Relaxed surfaces of Ba4Ti2O9 (Pmma)

Miller indices refer to the conventional cell with roughly a = 8.0 Å, b = 13.2 Å, c = 4.1 Å. A slab's termination, or an adsorbate's site, needn't be the most stable one. Unless it was free, the lattice is the bulk crystal's, which may come from another functional.

A (301) slab (40 Ba, 90 O and 20 Ti atoms), relaxed in r2SCAN+rVV10 with the first 61 atoms held:
150
Lattice="13.2239 0 0 0 14.7297 0 0 0 28.2469" pbc="T T F"
O 0 10.548 11.885
O 4.631 2.462 11.968
O 8.593 2.462 11.968
Ba 2.769 9.827 11.968
Ba 6.612 9.827 11.968
Ba 10.455 9.827 11.968
O 0 9.106 12.051
Ba 0 6.64 12.292
O 0 3.968 12.399
O 2.704 6.928 12.48
O 6.612 6.944 12.491
O 10.52 6.928 12.48
Ti 4.617 7.078 12.579
Ti 8.607 7.078 12.579
O 4.626 14.455 12.586
O 8.598 14.455 12.586
Ba 2.769 4.181 13.093
Ba 6.612 4.181 13.093
Ba 10.455 4.181 13.093
O 4.631 11.546 13.093
O 8.593 11.546 13.093
Ti 4.617 1.284 13.606
Ti 8.607 1.284 13.606
O 4.626 8.637 13.599
O 8.598 8.637 13.599
O 2.704 1.435 13.705
O 6.612 1.419 13.694
O 10.52 1.435 13.705
O 0 4.394 13.786
Ba 0 1.722 13.893
O 0 13.986 14.134
O 4.631 5.9 14.217
O 8.593 5.9 14.217
Ba 2.769 13.265 14.217
Ba 6.612 13.265 14.217
Ba 10.455 13.265 14.217
O 0 12.544 14.3
Ba 0 10.079 14.542
O 0 7.407 14.648
O 2.704 10.366 14.73
O 6.612 10.382 14.74
O 10.52 10.366 14.73
O 4.626 3.163 14.836
O 8.598 3.163 14.836
Ti 4.617 10.517 14.828
Ti 8.607 10.517 14.828
O 4.631 0.255 15.342
O 8.593 0.255 15.342
Ba 2.769 7.62 15.342
Ba 6.612 7.62 15.342
Ba 10.455 7.62 15.342
O 4.626 12.076 15.848
O 8.598 12.076 15.848
Ti 4.617 4.723 15.856
Ti 8.607 4.723 15.856
O 6.612 4.857 15.944
O 2.704 4.873 15.954
O 10.52 4.873 15.954
O 0 7.833 16.036
Ba 0 5.161 16.142
O 0 2.695 16.384
O 0.01 11.704 7.856
O 8.671 7.805 8.168
O 4.606 7.547 8.29
O 8.644 4.661 8.77
Ba 2.603 12.131 8.829
Ba 10.657 12.195 8.835
Ba 6.591 12.224 8.904
O 6.579 9.529 9.039
O 2.81 9.524 9.122
Ti 4.658 9.037 9.238
O 10.486 9.61 9.193
Ti 8.616 9.158 9.256
Ba 13.22 9.51 9.256
O 0.02 12.099 9.279
Ba 6.758 6.411 9.447
Ba 10.486 6.395 9.489
O 0.054 7.055 9.523
Ba 2.719 6.411 9.614
O 3.208 3.304 9.668
O 0.032 5.61 9.664
O 4.609 13.789 9.809
O 8.617 13.797 9.826
O 0.028 0.542 9.967
Ba 13.086 3.192 9.951
O 6.547 3.362 10.042
O 8.547 11.114 10.239
O 10.537 3.412 10.288
Ti 8.672 3.8 10.303
O 4.653 11.102 10.28
Ti 4.771 3.592 10.513
O 8.576 8.17 10.815
Ba 2.766 0.738 10.883
O 4.64 8.171 10.859
Ba 6.661 0.684 10.955
Ba 10.484 0.791 11.019
O 4.628 5.272 11.176
O 8.583 5.289 11.35
O 0.046 1.011 11.375
Ti 4.596 12.627 11.42
Ti 8.633 12.648 11.407
O 2.641 12.732 11.374
O 6.612 12.73 11.424
O 10.576 12.703 11.385
Ba 0.005 13.024 11.659
O 8.627 9.315 16.426
O 4.688 9.38 16.379
Ba 2.728 1.822 16.502
Ba 6.614 1.826 16.512
Ba 10.471 1.843 16.52
O 13.215 1.263 16.677
O 10.598 13.726 16.832
O 2.618 13.755 16.799
Ba 13.22 13.503 16.933
O 6.604 13.802 16.941
O 4.651 6.554 16.952
O 13.193 10.814 17.032
O 8.623 6.575 17.127
Ti 4.608 13.9 17.28
Ti 8.619 13.92 17.293
O 4.644 3.713 17.534
O 8.578 3.72 17.489
Ba 2.775 11.135 17.545
Ba 10.453 11.15 17.725
Ba 6.574 11.265 17.694
Ti 8.432 8.205 17.902
O 2.726 8.424 18.045
O 4.577 0.807 18.112
O 8.669 0.825 18.108
Ti 4.584 7.964 18.116
O 6.633 8.429 18.31
O 13.217 11.26 18.446
Ba 0.237 8.615 18.52
O 4.551 12.607 18.502
O 8.642 12.611 18.51
O 0.004 6.183 18.685
O 9.936 8.544 18.784
O 13.197 4.744 18.879
Ba 10.5 5.257 18.853
O 2.616 2.581 18.987
O 10.616 2.658 18.998
Ba 2.729 5.273 18.965
O 6.673 2.532 19.093
Ti 4.526 2.615 19.087
Ti 8.566 2.707 19.099
Ba 6.492 5.237 19.06
Ba 13.153 2.343 19.196
O 4.559 7.077 19.599
O 8.638 4.159 20.133
O 4.574 3.922 20.25

A (001) slab (24 Ba, 54 O and 12 Ti atoms), relaxed in r2SCAN+rVV10 with the first 39 atoms held:
90
Lattice="8.0638 0 0 0 13.2239 0 0 0 28.1263" pbc="T T F"
O 6.048 2.704 12.009
Ti 2.016 4.617 12.011
O 6.048 6.612 12.028
Ti 2.016 8.607 12.011
O 6.048 10.52 12.009
O 0 4.631 12.1
O 4.032 4.631 12.1
O 0 8.593 12.1
O 4.032 8.593 12.1
O 2.016 2.704 12.191
Ti 6.048 4.617 12.189
O 2.016 6.612 12.172
Ti 6.048 8.607 12.189
O 2.016 10.52 12.191
Ba 2.016 0 12.535
O 4.496 0 13.596
O 7.6 0 13.596
O 6.048 4.626 14.052
O 6.048 8.598 14.052
Ba 0 2.769 14.154
Ba 4.032 2.769 14.154
Ba 0 6.612 14.154
Ba 4.032 6.612 14.154
Ba 0 10.455 14.154
Ba 4.032 10.455 14.154
O 2.016 4.626 14.257
O 2.016 8.598 14.257
O 0.464 0 14.712
O 3.568 0 14.712
Ba 6.048 0 15.774
O 6.048 2.704 16.118
Ti 2.016 4.617 16.12
O 6.048 6.612 16.137
Ti 2.016 8.607 16.12
O 6.048 10.52 16.118
O 0 4.631 16.209
O 4.032 4.631 16.209
O 0 8.593 16.209
O 4.032 8.593 16.209
O 6.048 6.631 8.027
O 4.167 8.813 8.016
O 7.928 8.813 8.016
O 6.048 2.836 8.132
O 0.074 4.697 8.144
O 3.958 4.697 8.144
O 2.016 6.85 8.082
O 2.016 2.744 8.237
Ti 2.016 4.548 8.224
Ti 6.048 4.56 8.233
Ti 6.048 8.363 8.175
Ti 2.016 8.671 8.186
Ba 2.016 13.18 8.189
O 2.016 10.58 8.289
O 4.475 13.158 9.346
O 7.621 13.158 9.346
Ba 4.083 2.645 9.965
Ba 8.013 2.645 9.965
O 6.048 8.642 9.988
O 2.016 4.679 10.125
O 6.048 4.687 10.056
Ba 4.037 6.6 10.061
Ba 8.059 6.6 10.061
O 2.016 8.608 10.105
Ba 0.009 10.536 10.071
Ba 4.023 10.536 10.071
O 0.537 13.191 10.454
O 3.495 13.191 10.454
Ba 6.048 0.012 11.549
O 2.016 6.579 16.189
O 2.016 10.55 16.227
O 2.016 2.636 16.26
Ti 6.048 4.634 16.281
Ti 6.048 8.611 16.276
Ba 2.016 13.156 16.729
O 4.497 0.112 17.825
O 7.599 0.112 17.825
Ba 0.054 2.802 18.087
Ba 3.978 2.802 18.087
O 6.048 4.588 18.138
Ba 0.088 6.643 18.074
Ba 3.944 6.643 18.074
O 6.048 8.505 18.093
O 2.016 4.602 18.176
O 2.016 8.519 18.162
Ba 4.104 10.439 18.259
Ba 7.991 10.439 18.259
O 0.481 0.183 18.964
O 3.551 0.183 18.964
O 6.048 11.093 19.757
Ba 6.048 0.043 19.958

A (001) slab (24 Ba, 54 O and 12 Ti atoms), relaxed in r2SCAN+rVV10 with the first 30 atoms held:
90
Lattice="8.0638 0 0 0 13.2239 0 0 0 27.0646" pbc="T T F"
Ba 6.048 0 12.009
O 6.048 2.704 12.352
O 0 4.631 12.443
Ti 2.016 4.617 12.355
O 4.032 4.631 12.443
O 6.048 6.612 12.372
O 0 8.593 12.443
Ti 2.016 8.607 12.355
O 4.032 8.593 12.443
O 6.048 10.52 12.352
O 2.016 2.704 12.535
Ti 6.048 4.617 12.532
O 2.016 6.612 12.515
Ti 6.048 8.607 12.532
O 2.016 10.52 12.535
Ba 2.016 0 12.878
O 4.496 0 13.94
O 7.6 0 13.94
O 6.048 4.626 14.395
O 6.048 8.598 14.395
Ba 0 2.769 14.498
Ba 4.032 2.769 14.498
Ba 0 6.612 14.498
Ba 4.032 6.612 14.498
Ba 0 10.455 14.498
Ba 4.032 10.455 14.498
O 2.016 4.626 14.6
O 2.016 8.598 14.6
O 0.464 0 15.056
O 3.568 0 15.056
Ba 6.048 0 7.833
O 6.048 6.612 8.328
O 6.048 2.732 8.362
O 6.048 10.492 8.362
O 0.045 4.633 8.46
O 3.987 4.633 8.46
Ti 6.048 4.632 8.524
O 2.016 6.612 8.475
O 0.045 8.591 8.46
O 3.987 8.591 8.46
Ti 6.048 8.592 8.524
Ba 2.016 0 8.586
O 2.016 2.69 8.568
Ti 2.016 4.627 8.558
Ti 2.016 8.597 8.558
O 2.016 10.534 8.568
O 4.474 0 9.64
O 7.622 0 9.64
Ba 4.068 2.746 10.312
Ba 8.027 2.746 10.312
Ba 4.07 6.612 10.35
Ba 8.026 6.612 10.35
Ba 4.068 10.478 10.312
Ba 8.027 10.478 10.312
O 6.048 4.647 10.353
O 6.048 8.577 10.353
O 2.016 4.643 10.47
O 2.016 8.581 10.47
O 0.512 0 10.742
O 3.52 0 10.742
Ba 6.048 0 16.194
O 6.048 2.669 16.542
O 6.048 10.555 16.542
O 2.016 2.645 16.645
Ti 2.016 4.584 16.553
O 4.057 4.619 16.563
O 8.039 4.619 16.563
O 2.016 6.612 16.616
O 6.048 6.612 16.587
Ti 2.016 8.64 16.553
O 4.057 8.605 16.563
O 8.039 8.605 16.563
O 2.016 10.579 16.645
Ti 6.048 4.599 16.67
Ti 6.048 8.625 16.67
Ba 2.016 0 17.045
O 4.454 0 18.082
O 7.642 0 18.082
Ba 0.07 6.612 18.427
Ba 3.962 6.612 18.427
Ba 4.038 2.654 18.479
Ba 8.057 2.654 18.479
O 2.016 4.597 18.527
O 6.048 4.565 18.527
O 2.016 8.627 18.527
O 6.048 8.659 18.527
Ba 4.038 10.57 18.479
Ba 8.057 10.57 18.479
O 0.523 0 19.21
O 3.509 0 19.21

A (001) slab (24 Ba, 54 O and 12 Ti atoms), relaxed in r2SCAN+rVV10 with the first 40 atoms held:
90
Lattice="8.0638 0 0 0 13.2239 0 0 0 28.1263" pbc="T T F"
O 6.048 4.626 11.906
O 6.048 8.598 11.906
Ba 0 2.769 12.009
Ba 4.032 2.769 12.009
Ba 0 6.612 12.009
Ba 4.032 6.612 12.009
Ba 0 10.455 12.009
Ba 4.032 10.455 12.009
O 2.016 4.626 12.111
O 2.016 8.598 12.111
O 0.464 0 12.567
O 3.568 0 12.567
Ba 6.048 0 13.629
O 6.048 2.704 13.972
Ti 2.016 4.617 13.974
O 6.048 6.612 13.991
Ti 2.016 8.607 13.974
O 6.048 10.52 13.972
O 0 4.631 14.063
O 4.032 4.631 14.063
O 2.016 6.612 14.135
O 0 8.593 14.063
O 4.032 8.593 14.063
O 2.016 2.704 14.154
Ti 6.048 4.617 14.152
Ti 6.048 8.607 14.152
O 2.016 10.52 14.154
Ba 2.016 0 14.498
O 4.496 0 15.559
O 7.6 0 15.559
O 6.048 4.626 16.015
O 6.048 8.598 16.015
Ba 0 2.769 16.118
Ba 4.032 2.769 16.118
Ba 0 6.612 16.118
Ba 4.032 6.612 16.118
Ba 0 10.455 16.118
Ba 4.032 10.455 16.118
O 2.016 4.626 16.22
O 2.016 8.598 16.22
Ba 0.172 10.278 7.903
Ba 3.85 2.804 8.004
O 2.133 4.72 7.996
Ba 3.753 6.724 8.026
O 2.07 8.598 8.088
O 3.894 0.428 8.311
O 0.134 12.659 8.276
Ba 6.056 13.153 9.286
O 6.037 6.654 9.596
O 6.162 10.304 9.562
O 5.955 2.855 9.694
Ti 1.816 4.656 9.741
O 4.175 4.787 9.823
Ti 2.032 8.628 9.87
Ba 1.989 13.206 9.901
O 2.165 2.799 10.044
O 8.03 4.679 10.013
O 4.072 8.523 10.012
O 8.057 8.525 9.993
Ti 6.07 4.643 10.085
O 2.094 6.601 10.084
Ti 6.057 8.545 10.097
O 1.893 10.492 10.135
O 7.631 0.015 11.432
O 4.443 13.197 11.419
O 3.599 0.015 16.694
O 0.411 13.197 16.707
Ti 2.038 4.643 18.041
O 6.126 6.601 18.042
Ti 2.025 8.545 18.029
O 5.925 10.492 17.992
O 6.197 2.799 18.082
O 3.998 4.679 18.113
O 0.04 8.523 18.114
O 4.025 8.525 18.133
Ba 6.021 13.206 18.225
O 0.143 4.787 18.303
Ti 6.063 8.628 18.256
O 1.923 2.855 18.432
Ti 5.848 4.656 18.386
O 2.005 6.654 18.531
O 2.13 10.304 18.565
Ba 2.024 13.153 18.841
O 7.926 0.428 19.816
O 4.166 12.659 19.85
O 6.102 8.598 20.038
Ba 7.882 2.804 20.122
O 6.165 4.72 20.131
Ba 7.785 6.724 20.101
Ba 4.204 10.278 20.223

A (121) slab (32 Ba, 72 O and 16 Ti atoms), relaxed in r2SCAN+rVV10 with the first 65 atoms held:
120
Lattice="9.0503 0 0 3.7307 15.1156 0 0 0 30.9376" pbc="T T F"
Ti 5.348 14.24 12.17
O 9.867 14.242 12.185
Ba 4.387 1.351 12.266
O 2.637 3.576 12.347
Ti 7.156 3.578 12.362
Ba 9.845 5.6 12.526
Ba 3.721 8.653 12.728
O 8.94 11.679 12.846
O 6.412 8.566 12.885
O 7.185 13.847 12.908
O 1.691 0.939 13.011
O 8.912 3.084 13.226
O 7.074 5.174 13.429
O 10.512 8.161 13.617
Ba 6.252 11.332 13.607
O 4.503 13.444 13.626
Ti 9.021 13.43 13.633
Ba 7.979 0.464 13.867
Ti 1.618 2.615 14.102
O 6.137 2.601 14.109
Ba 4.387 4.713 14.127
O 9.178 7.883 14.118
O 3.565 10.871 14.306
O 10.777 12.96 14.509
O 8.949 15.106 14.724
O 3.454 2.198 14.827
O 4.227 7.479 14.849
O 1.699 4.366 14.888
Ba 6.918 7.391 15.007
Ba 9.845 10.445 15.209
Ti 3.483 12.467 15.372
O 8.002 12.469 15.388
O 0.772 1.803 15.55
Ba 6.252 14.693 15.469
Ti 5.291 1.805 15.565
Ba 7.979 3.826 15.729
Ba 1.855 6.88 15.931
O 7.074 9.905 16.049
O 4.547 6.793 16.088
O 5.32 12.073 16.11
O 3.556 14.281 16.214
O 7.047 1.311 16.428
O 5.209 3.4 16.632
O 8.646 6.388 16.819
Ba 4.387 9.558 16.81
Ti 7.156 11.656 16.835
O 11.688 11.671 16.829
Ba 9.845 13.807 17.07
O 4.271 0.827 17.311
Ti 8.803 0.841 17.305
Ba 2.522 2.94 17.33
O 7.313 6.11 17.321
O 10.75 9.097 17.508
O 8.912 11.187 17.712
O 7.083 13.332 17.927
O 1.589 0.424 18.03
O 8.884 2.593 18.091
O 2.361 5.705 18.052
Ba 5.053 5.618 18.21
Ba 7.979 8.672 18.412
O 6.137 10.695 18.59
Ti 10.668 10.693 18.575
Ba 4.387 12.92 18.672
Ti 3.425 0.031 18.768
O 7.957 0.029 18.753
O 2.845 0.469 7.773
O 7.541 11.42 8.475
Ba 4.516 14.214 8.779
O 8.214 0.97 9.074
Ti 3.589 1.167 9.145
Ba 5.483 10.561 9.511
O 3.218 3.044 9.595
O 7.959 10.605 9.629
O 5.282 0.616 9.682
O 10.95 13.617 9.691
Ti 7.133 0.204 10.244
Ba 8.284 13.124 10.238
O 2.615 0.303 10.434
O 3.369 10.033 10.546
Ba 0.625 2.243 10.715
Ti 3.622 4.216 10.963
O 5.445 12.712 10.996
O 8.021 4.571 11.052
O 3.467 6.005 11.115
Ba 6.226 6.402 11.099
O 11.114 9.772 11.09
O 3.695 14.835 11.352
O 6.118 9.056 11.532
O 7.085 1.869 11.593
O 5.295 4.015 11.634
Ba 8.832 9.476 11.632
Ba 11.701 12.281 11.882
Ba 6.112 2.007 19.005
Ba 8.896 4.908 19.032
O 4.912 8.129 19.209
O 3.362 10.3 19.333
O 2.528 5.068 19.383
O 10.711 12.479 19.395
O 8.815 14.693 19.63
Ba 2.543 7.905 19.732
O 3.295 1.784 19.852
O 6.787 4.481 20.025
O 9.894 9.831 20.011
Ti 5.416 9.901 20.055
Ba 7.993 11.957 20.341
O 6.154 14.173 20.304
O 5.469 4.244 20.533
Ba 0.512 1.096 20.64
Ti 10.711 14.216 20.568
O 6.925 9.305 20.709
O 6.918 0.809 21.212
O 5.03 11.435 21.159
O 3.454 13.765 21.16
Ba 3.395 3.608 21.265
Ba 11.584 11.37 21.678
O 9.864 13.29 21.864
Ti 5.443 13.545 21.88
Ba 8.151 15.106 22.319
O 1.725 0.092 22.633
O 6.93 12.938 22.614
